Relaxed structures from a DFT study of the etch step HCl(g) → Cl (on 1 W) + H (on 1 O) (HCl splitting its H-Cl bond, starting over W and O) on bare monoclinic WO3(001)

They can include metastable forms and reference structures, such as a clean host or a free molecule. Learned potentials proposed many of the starting structures, and made any amorphous part.

A slab (1 Cl, 1 H, 96 O and 32 W atoms), relaxed in r2SCAN+rVV10 with the first 64 atoms held:
130
Lattice="10.4162 0 0 -0.0416 10.4161 0 0 0 30" pbc="T T F"
O 4.424 1.112 6
O 9.318 1.441 6.007
O 9.612 6.32 6
O 4.089 6.649 6.007
W 4.149 1.048 7.661
W 9.277 1.123 7.662
O 8.126 4.812 7.746
O 2.88 4.854 7.699
W 4.048 6.331 7.662
W 9.336 6.256 7.661
O 2.897 10.02 7.746
O 8.067 10.062 7.699
O 2.665 2.281 7.782
O 5.561 5.127 7.781
O 7.852 7.489 7.782
O 0.332 10.335 7.781
O 7.856 2.3 8.171
O 0.109 2.528 8.24
O 5.28 2.561 8.194
O 0.368 5.108 8.168
O 2.628 7.508 8.171
O 5.297 7.737 8.24
O 0.051 7.769 8.194
O 5.555 10.316 8.168
W 1.564 3.659 8.407
W 6.673 3.763 8.408
W 6.751 8.867 8.407
W 1.444 8.971 8.408
O 9.296 0.739 9.964
O 3.805 1.02 9.976
O 4.067 5.947 9.964
O 8.992 6.228 9.976
O 1.916 3.687 10.095
O 6.723 4.072 10.104
O 7.103 8.895 10.095
O 1.494 9.28 10.104
W 4.215 0.994 11.665
W 9.344 1.102 11.664
O 0.459 2.131 11.727
O 5.624 2.179 11.666
O 8.207 2.538 11.728
O 0.05 4.708 11.725
W 9.402 6.202 11.665
W 4.115 6.31 11.664
O 5.646 7.339 11.727
O 0.395 7.387 11.666
O 2.979 7.746 11.728
O 5.237 9.916 11.725
O 3.039 2.491 12.233
O 5.211 4.751 12.222
O 2.626 5.152 12.223
O 8.226 7.699 12.233
O -0.018 9.959 12.222
O 7.813 10.36 12.223
W 1.601 3.622 12.293
W 6.707 3.693 12.293
O 7.883 5.107 12.284
W 6.788 8.83 12.293
W 1.478 8.902 12.293
O 2.654 10.315 12.284
O 4.554 1.029 13.857
O 9.432 1.367 13.868
O 9.741 6.237 13.857
O 4.203 6.575 13.868
O 6.736 3.249 13.976
O 1.204 3.587 13.987
O 1.507 8.461 13.978
O 6.393 8.791 13.987
W 9.464 0.918 15.549
W 4.156 0.98 15.549
W 4.239 6.124 15.548
O 2.724 2.127 15.611
O 3.069 4.716 15.552
O 8.325 4.668 15.606
O 5.746 5.083 15.614
W 9.347 6.184 15.558
O 7.922 7.338 15.639
O 3.093 9.876 15.598
O 8.253 9.925 15.55
O 0.513 10.29 15.623
O 7.969 2.083 16.11
O 5.293 2.49 16.128
O 0.497 5.121 16.111
O 2.744 7.294 16.113
O 0.077 7.697 16.136
O 5.675 10.333 16.099
O 0.133 2.44 16.182
W 6.819 3.508 16.175
W 1.545 3.61 16.178
O 5.324 7.647 16.181
W 1.596 8.718 16.173
W 6.729 8.826 16.179
O 9.436 0.543 17.731
O 3.837 0.902 17.741
O 4.226 5.746 17.729
O 9.056 6.097 17.765
O 1.969 3.583 17.864
O 6.88 3.884 17.871
O 7.118 8.841 17.872
O 1.676 9.107 17.874
W 9.453 0.895 19.42
W 4.159 1.006 19.434
W 4.235 6.099 19.418
W 9.362 6.213 19.468
O 0.127 7.629 19.529
O 0.164 2.345 19.607
O 5.337 2.399 19.601
O 0.415 5.005 19.625
O 2.763 7.284 19.625
O 5.33 7.571 19.613
O 7.993 2.071 19.65
O 5.562 10.235 19.717
O 5.619 5.012 20.047
O 7.932 7.31 19.97
O 0.388 10.211 20.032
O 2.777 2.081 20.066
O 8.297 4.722 20.097
O 3.054 4.778 20.139
W 1.636 8.748 20.11
O 3.062 9.94 20.14
O 8.233 9.986 20.148
W 6.867 3.54 20.162
W 1.572 3.61 20.166
W 6.761 8.81 20.18
O 6.774 3.238 21.82
O 1.251 3.578 21.821
O 1.464 8.369 21.775
O 6.48 8.73 21.841
H 0.337 7.277 22.21
Cl 9.784 6.36 22.276

A slab (1 Cl, 1 H, 96 O and 32 W atoms), relaxed in r2SCAN+rVV10 with the first 64 atoms held:
130
Lattice="10.4162 0 0 -0.0416 10.4161 0 0 0 30" pbc="T T F"
O 4.424 1.112 6
O 9.318 1.441 6.007
O 9.612 6.32 6
O 4.089 6.649 6.007
W 4.149 1.048 7.661
W 9.277 1.123 7.662
O 8.126 4.812 7.746
O 2.88 4.854 7.699
W 4.048 6.331 7.662
W 9.336 6.256 7.661
O 2.897 10.02 7.746
O 8.067 10.062 7.699
O 2.665 2.281 7.782
O 5.561 5.127 7.781
O 7.852 7.489 7.782
O 0.332 10.335 7.781
O 7.856 2.3 8.171
O 0.109 2.528 8.24
O 5.28 2.561 8.194
O 0.368 5.108 8.168
O 2.628 7.508 8.171
O 5.297 7.737 8.24
O 0.051 7.769 8.194
O 5.555 10.316 8.168
W 1.564 3.659 8.407
W 6.673 3.763 8.408
W 6.751 8.867 8.407
W 1.444 8.971 8.408
O 9.296 0.739 9.964
O 3.805 1.02 9.976
O 4.067 5.947 9.964
O 8.992 6.228 9.976
O 1.916 3.687 10.095
O 6.723 4.072 10.104
O 7.103 8.895 10.095
O 1.494 9.28 10.104
W 4.215 0.994 11.665
W 9.344 1.102 11.664
O 0.459 2.131 11.727
O 5.624 2.179 11.666
O 8.207 2.538 11.728
O 0.05 4.708 11.725
W 9.402 6.202 11.665
W 4.115 6.31 11.664
O 5.646 7.339 11.727
O 0.395 7.387 11.666
O 2.979 7.746 11.728
O 5.237 9.916 11.725
O 3.039 2.491 12.233
O 5.211 4.751 12.222
O 2.626 5.152 12.223
O 8.226 7.699 12.233
O -0.018 9.959 12.222
O 7.813 10.36 12.223
W 1.601 3.622 12.293
W 6.707 3.693 12.293
O 7.883 5.107 12.284
W 6.788 8.83 12.293
W 1.478 8.902 12.293
O 2.654 10.315 12.284
O 4.554 1.029 13.857
O 9.432 1.367 13.868
O 9.741 6.237 13.857
O 4.203 6.575 13.868
O 6.739 3.256 13.977
O 1.203 3.59 13.987
O 1.51 8.462 13.977
O 6.391 8.796 13.987
W 9.465 0.92 15.55
W 4.154 0.989 15.549
O 2.722 2.132 15.61
O 3.067 4.719 15.556
O 8.322 4.676 15.623
O 5.743 5.086 15.627
W 4.236 6.129 15.55
W 9.345 6.196 15.555
O 7.917 7.343 15.625
O 3.093 9.881 15.611
O 8.251 9.929 15.553
O 0.513 10.293 15.625
O 7.97 2.086 16.112
O 5.295 2.493 16.118
O 0.491 5.125 16.115
O 2.744 7.294 16.113
O 0.073 7.7 16.127
O 5.673 10.337 16.108
O 0.132 2.442 16.182
W 6.821 3.512 16.18
W 1.541 3.618 16.178
O 5.322 7.651 16.181
W 1.596 8.722 16.18
W 6.726 8.832 16.179
O 9.441 0.541 17.736
O 3.841 0.932 17.746
O 4.216 5.758 17.742
O 9.05 6.139 17.76
O 1.962 3.593 17.866
O 6.869 3.866 17.882
O 7.125 8.831 17.87
O 1.665 9.095 17.879
W 9.471 0.889 19.426
W 4.138 1 19.444
W 4.243 6.099 19.433
W 9.343 6.219 19.462
O 0.156 2.361 19.589
O 0.409 5.024 19.626
O 0.115 7.627 19.611
O 5.332 7.577 19.61
O 7.996 2.066 19.686
O 5.332 2.396 19.676
O 2.767 7.281 19.686
O 5.572 10.244 19.693
O 7.928 7.309 19.999
O 2.762 2.092 20.059
O 8.298 4.722 20.07
O 3.053 4.774 20.145
O 5.624 5.015 20.055
O 3.072 9.948 20.123
O 8.238 9.983 20.143
O 0.395 10.226 20.052
W 6.864 3.52 20.173
W 1.563 3.624 20.159
W 1.635 8.731 20.171
W 6.754 8.827 20.176
O 6.827 3.289 21.849
O 1.22 3.582 21.813
O 1.527 8.45 21.834
O 6.462 8.759 21.837
Cl 9.743 6.268 22.39
H 9.064 5.189 22.561

A slab (1 Cl, 1 H, 96 O and 32 W atoms), relaxed in r2SCAN+rVV10 with the first 64 atoms held:
130
Lattice="10.4162 0 0 -0.0416 10.4161 0 0 0 30" pbc="T T F"
O 4.424 1.112 6
O 9.318 1.441 6.007
O 9.612 6.32 6
O 4.089 6.649 6.007
W 4.149 1.048 7.661
W 9.277 1.123 7.662
O 8.126 4.812 7.746
O 2.88 4.854 7.699
W 4.048 6.331 7.662
W 9.336 6.256 7.661
O 2.897 10.02 7.746
O 8.067 10.062 7.699
O 2.665 2.281 7.782
O 5.561 5.127 7.781
O 7.852 7.489 7.782
O 0.332 10.335 7.781
O 7.856 2.3 8.171
O 0.109 2.528 8.24
O 5.28 2.561 8.194
O 0.368 5.108 8.168
O 2.628 7.508 8.171
O 5.297 7.737 8.24
O 0.051 7.769 8.194
O 5.555 10.316 8.168
W 1.564 3.659 8.407
W 6.673 3.763 8.408
W 6.751 8.867 8.407
W 1.444 8.971 8.408
O 9.296 0.739 9.964
O 3.805 1.02 9.976
O 4.067 5.947 9.964
O 8.992 6.228 9.976
O 1.916 3.687 10.095
O 6.723 4.072 10.104
O 7.103 8.895 10.095
O 1.494 9.28 10.104
W 4.215 0.994 11.665
W 9.344 1.102 11.664
O 0.459 2.131 11.727
O 5.624 2.179 11.666
O 8.207 2.538 11.728
O 0.05 4.708 11.725
W 9.402 6.202 11.665
W 4.115 6.31 11.664
O 5.646 7.339 11.727
O 0.395 7.387 11.666
O 2.979 7.746 11.728
O 5.237 9.916 11.725
O 3.039 2.491 12.233
O 5.211 4.751 12.222
O 2.626 5.152 12.223
O 8.226 7.699 12.233
O -0.018 9.959 12.222
O 7.813 10.36 12.223
W 1.601 3.622 12.293
W 6.707 3.693 12.293
O 7.883 5.107 12.284
W 6.788 8.83 12.293
W 1.478 8.902 12.293
O 2.654 10.315 12.284
O 4.554 1.029 13.857
O 9.432 1.367 13.868
O 9.741 6.237 13.857
O 4.203 6.575 13.868
O 6.737 3.259 13.978
O 1.204 3.593 13.987
O 1.507 8.468 13.978
O 6.391 8.802 13.988
W 9.461 0.93 15.556
W 4.15 0.993 15.55
O 2.72 2.134 15.613
O 3.068 4.717 15.557
O 8.321 4.678 15.621
O 5.741 5.091 15.632
W 4.232 6.134 15.55
W 9.339 6.201 15.55
O 7.908 7.344 15.611
O 3.092 9.883 15.619
O 8.253 9.933 15.571
O 0.511 10.3 15.645
O 7.965 2.093 16.108
O 5.293 2.497 16.121
O 0.489 5.136 16.113
O 2.732 7.29 16.099
O 0.063 7.708 16.123
O 5.673 10.34 16.116
O 0.13 2.455 16.174
W 6.816 3.52 16.183
W 1.539 3.629 16.178
O 5.31 7.658 16.17
W 1.591 8.723 16.182
W 6.721 8.832 16.176
O 3.842 0.939 17.745
O 4.211 5.773 17.743
O 9.035 6.145 17.749
O 9.445 0.599 17.752
O 1.95 3.612 17.868
O 6.872 3.882 17.884
O 7.118 8.79 17.867
O 1.672 9.063 17.887
W 4.188 0.97 19.434
W 4.273 6.047 19.446
W 9.375 6.176 19.44
W 9.504 0.86 19.461
O 0.503 2.052 19.635
O 5.66 2.073 19.611
O 0.437 7.27 19.624
O 8.328 2.352 19.669
O 0.134 4.703 19.692
O 5.666 7.249 19.672
O 3.105 7.535 19.745
O 5.309 9.909 19.686
O 0.14 9.867 19.987
O 7.962 10.229 20.017
O 3.107 2.358 20.059
O 5.363 4.679 20.062
O 2.797 5.031 20.091
O 8.041 4.997 20.149
O 8.291 7.564 20.056
O 2.806 10.206 20.141
W 6.909 3.491 20.177
W 1.596 3.57 20.175
W 1.677 8.701 20.176
W 6.781 8.782 20.169
O 6.875 3.172 21.835
O 1.342 3.502 21.842
O 6.551 8.743 21.841
O 1.563 8.472 21.85
Cl 9.534 1.093 22.425
H 10.359 0.109 22.536

A slab (96 O and 32 W atoms), relaxed in r2SCAN+rVV10 with the first 64 atoms held:
128
Lattice="10.4162 0 0 -0.0416 10.4161 0 0 0 30" pbc="T T F"
O 4.424 1.112 6
O 9.318 1.441 6.007
O 9.612 6.32 6
O 4.089 6.649 6.007
W 4.149 1.048 7.661
W 9.277 1.123 7.662
O 8.126 4.812 7.746
O 2.88 4.854 7.699
W 4.048 6.331 7.662
W 9.336 6.256 7.661
O 2.897 10.02 7.746
O 8.067 10.062 7.699
O 2.665 2.281 7.782
O 5.561 5.127 7.781
O 7.852 7.489 7.782
O 0.332 10.335 7.781
O 7.856 2.3 8.171
O 0.109 2.528 8.24
O 5.28 2.561 8.194
O 0.368 5.108 8.168
O 2.628 7.508 8.171
O 5.297 7.737 8.24
O 0.051 7.769 8.194
O 5.555 10.316 8.168
W 1.564 3.659 8.407
W 6.673 3.763 8.408
W 6.751 8.867 8.407
W 1.444 8.971 8.408
O 9.296 0.739 9.964
O 3.805 1.02 9.976
O 4.067 5.947 9.964
O 8.992 6.228 9.976
O 1.916 3.687 10.095
O 6.723 4.072 10.104
O 7.103 8.895 10.095
O 1.494 9.28 10.104
W 4.215 0.994 11.665
W 9.344 1.102 11.664
O 0.459 2.131 11.727
O 5.624 2.179 11.666
O 8.207 2.538 11.728
O 0.05 4.708 11.725
W 9.402 6.202 11.665
W 4.115 6.31 11.664
O 5.646 7.339 11.727
O 0.395 7.387 11.666
O 2.979 7.746 11.728
O 5.237 9.916 11.725
O 3.039 2.491 12.233
O 5.211 4.751 12.222
O 2.626 5.152 12.223
O 8.226 7.699 12.233
O -0.018 9.959 12.222
O 7.813 10.36 12.223
W 1.601 3.622 12.293
W 6.707 3.693 12.293
O 7.883 5.107 12.284
W 6.788 8.83 12.293
W 1.478 8.902 12.293
O 2.654 10.315 12.284
O 4.554 1.029 13.857
O 9.432 1.367 13.868
O 9.741 6.237 13.857
O 4.203 6.575 13.868
O 6.737 3.254 13.977
O 1.204 3.591 13.988
O 1.508 8.462 13.977
O 6.391 8.799 13.988
W 9.465 0.924 15.551
W 4.152 0.989 15.55
O 2.725 2.136 15.615
O 3.063 4.723 15.561
O 8.319 4.675 15.613
O 5.739 5.084 15.626
W 4.236 6.132 15.551
W 9.339 6.197 15.55
O 7.913 7.345 15.615
O 3.09 9.883 15.613
O 8.25 9.931 15.561
O 0.511 10.292 15.626
O 7.971 2.088 16.114
O 5.297 2.49 16.126
O 0.484 5.126 16.117
O 2.743 7.296 16.114
O 0.068 7.698 16.126
O 5.671 10.334 16.117
O 0.134 2.443 16.18
W 6.821 3.513 16.182
W 1.54 3.624 16.182
O 5.322 7.651 16.18
W 1.592 8.721 16.182
W 6.727 8.832 16.183
O 9.449 0.551 17.743
O 3.833 0.928 17.744
O 4.22 5.759 17.743
O 9.02 6.136 17.745
O 1.947 3.604 17.873
O 6.882 3.88 17.881
O 7.135 8.812 17.873
O 1.653 9.088 17.881
W 9.471 0.891 19.434
W 4.143 0.998 19.44
W 4.242 6.099 19.435
W 9.33 6.206 19.441
O 0.173 2.352 19.619
O 5.348 2.386 19.646
O 0.12 7.593 19.648
O 5.36 7.56 19.618
O 8.014 2.085 19.68
O 0.382 5.021 19.685
O 2.785 7.293 19.682
O 5.569 10.229 19.684
O 2.78 2.104 20.064
O 8.293 4.748 20.12
O 3.042 4.786 20.142
O 5.613 5.002 20.062
O 7.967 7.312 20.064
O 3.064 9.956 20.119
O 8.23 9.994 20.142
O 0.385 10.21 20.061
W 6.862 3.522 20.184
W 1.568 3.617 20.187
W 1.634 8.731 20.184
W 6.755 8.825 20.187
O 6.785 3.244 21.845
O 1.264 3.573 21.844
O 1.557 8.453 21.845
O 6.45 8.782 21.844

A slab (1 Cl, 1 H, 96 O and 32 W atoms), relaxed in r2SCAN+rVV10 with the first 64 atoms held:
130
Lattice="10.4162 0 0 -0.0416 10.4161 0 0 0 30" pbc="T T F"
O 4.424 1.112 6
O 9.318 1.441 6.007
O 9.612 6.32 6
O 4.089 6.649 6.007
W 4.149 1.048 7.661
W 9.277 1.123 7.662
O 8.126 4.812 7.746
O 2.88 4.854 7.699
W 4.048 6.331 7.662
W 9.336 6.256 7.661
O 2.897 10.02 7.746
O 8.067 10.062 7.699
O 2.665 2.281 7.782
O 5.561 5.127 7.781
O 7.852 7.489 7.782
O 0.332 10.335 7.781
O 7.856 2.3 8.171
O 0.109 2.528 8.24
O 5.28 2.561 8.194
O 0.368 5.108 8.168
O 2.628 7.508 8.171
O 5.297 7.737 8.24
O 0.051 7.769 8.194
O 5.555 10.316 8.168
W 1.564 3.659 8.407
W 6.673 3.763 8.408
W 6.751 8.867 8.407
W 1.444 8.971 8.408
O 9.296 0.739 9.964
O 3.805 1.02 9.976
O 4.067 5.947 9.964
O 8.992 6.228 9.976
O 1.916 3.687 10.095
O 6.723 4.072 10.104
O 7.103 8.895 10.095
O 1.494 9.28 10.104
W 4.215 0.994 11.665
W 9.344 1.102 11.664
O 0.459 2.131 11.727
O 5.624 2.179 11.666
O 8.207 2.538 11.728
O 0.05 4.708 11.725
W 9.402 6.202 11.665
W 4.115 6.31 11.664
O 5.646 7.339 11.727
O 0.395 7.387 11.666
O 2.979 7.746 11.728
O 5.237 9.916 11.725
O 3.039 2.491 12.233
O 5.211 4.751 12.222
O 2.626 5.152 12.223
O 8.226 7.699 12.233
O -0.018 9.959 12.222
O 7.813 10.36 12.223
W 1.601 3.622 12.293
W 6.707 3.693 12.293
O 7.883 5.107 12.284
W 6.788 8.83 12.293
W 1.478 8.902 12.293
O 2.654 10.315 12.284
O 4.554 1.029 13.857
O 9.432 1.367 13.868
O 9.741 6.237 13.857
O 4.203 6.575 13.868
O 6.755 3.257 13.976
O 1.185 3.599 13.984
O 1.52 8.46 13.975
O 6.384 8.805 13.988
W 9.464 0.911 15.546
W 4.146 1.016 15.545
O 2.7 2.123 15.548
O 3.058 4.711 15.53
W 4.23 6.116 15.545
O 8.24 9.926 15.548
O 5.741 5.083 15.61
W 9.348 6.228 15.569
O 7.908 7.346 15.593
O 3.105 9.88 15.616
O 0.513 10.291 15.606
O 8.329 4.69 15.673
O 7.965 2.082 16.11
O 5.29 2.496 16.076
O 2.741 7.287 16.118
O 0.08 7.713 16.108
O 0.121 2.44 16.178
W 6.833 3.516 16.165
W 1.528 3.616 16.161
O 0.488 5.125 16.151
O 5.318 7.643 16.178
W 1.619 8.733 16.168
W 6.713 8.829 16.173
O 5.662 10.328 16.151
O 9.445 0.529 17.716
O 3.786 1.037 17.721
O 4.203 5.728 17.717
O 2.018 3.526 17.828
O 9.065 6.254 17.817
O 6.818 3.838 17.87
O 7.161 8.762 17.862
O 1.68 9.13 17.861
W 9.456 0.805 19.418
W 4.174 0.992 19.401
O 0.175 4.606 19.421
W 4.228 6.008 19.419
W 9.534 6.07 19.505
O 0.522 7.308 19.494
O 5.274 9.896 19.506
O 5.67 2.04 19.63
O 5.707 7.215 19.617
O 0.505 2.005 19.652
O 8.364 2.353 19.664
O 3.173 7.579 19.683
O 5.327 4.667 20.045
O 2.737 5.046 20.003
O 7.983 5.011 19.962
O 0.125 9.888 20.039
O 7.922 10.26 19.995
O 3.155 2.393 20.127
W 1.609 3.476 20.129
W 6.925 3.509 20.137
W 1.692 8.697 20.129
W 6.663 8.781 20.07
O 2.819 10.25 20.114
O 8.352 7.676 20.186
H 8.644 7.649 21.126
O 6.412 8.797 21.739
O 6.919 3.264 21.806
O 1.27 3.538 21.775
O 1.629 8.405 21.785
Cl 9.832 6.091 21.955
